Relaxed surfaces of SrIrGa3 (Cmcm)

Miller indices refer to the conventional cell with roughly a = 6.4 Å, b = 10.5 Å, c = 6.2 Å. A slab's termination, or an adsorbate's site, needn't be the most stable one. Unless it was free, the lattice is the bulk crystal's, which may come from another functional.

A (110) slab with S added as an adsorbate (Ga12Ir4SSr4), relaxed in RPBE with the first 11 atoms held:
21
Lattice="6.1815 0 0 0 6.2977 0 0 0 24.6055" pbc="T T F"
Ga 3.073 1.574 6.401
Ga 5.252 0.083 6.966
Ga 5.252 3.066 6.966
Sr 2.178 4.723 6.979
Ir 0.986 1.574 7.66
Ir 5.151 4.723 8.865
Ga 0.831 0.013 9.664
Ga 0.831 3.136 9.664
Sr 3.922 1.574 9.798
Ga 3.045 4.723 10.198
Ga 0.286 1.574 11.908
Ga 2.508 0.016 12.396
Ga 2.519 3.164 12.386
Sr 5.607 4.713 12.35
Ir 4.368 1.575 13.27
Ir 2.507 4.72 14.384
Sr 1.196 1.605 15.132
Ga 4.423 6.178 15.102
Ga 4.222 3.131 15.246
Ga 0.583 4.848 15.881
S 5.73 3.111 17.052

A (110) slab with S added as an adsorbate (Ga12Ir4SSr4), relaxed in RPBE with the first 11 atoms held:
21
Lattice="6.1815 0 0 0 6.2977 0 0 0 24.6055" pbc="T T F"
Ga 3.073 1.574 6.401
Ga 5.252 0.083 6.966
Ga 5.252 3.066 6.966
Sr 2.178 4.723 6.979
Ir 0.986 1.574 7.66
Ir 5.151 4.723 8.865
Ga 0.831 0.013 9.664
Ga 0.831 3.136 9.664
Sr 3.922 1.574 9.798
Ga 3.045 4.723 10.198
Ga 0.286 1.574 11.908
Ga 2.452 0.019 12.387
Ga 2.452 3.131 12.388
Sr 5.537 4.723 12.375
Ir 4.309 1.575 13.102
Ir 2.479 4.725 14.334
Ga 4.303 0.011 15.184
Ga 4.304 3.14 15.182
Sr 1.272 1.576 15.387
Ga 0.368 4.724 15.489
S 3.91 1.575 16.923
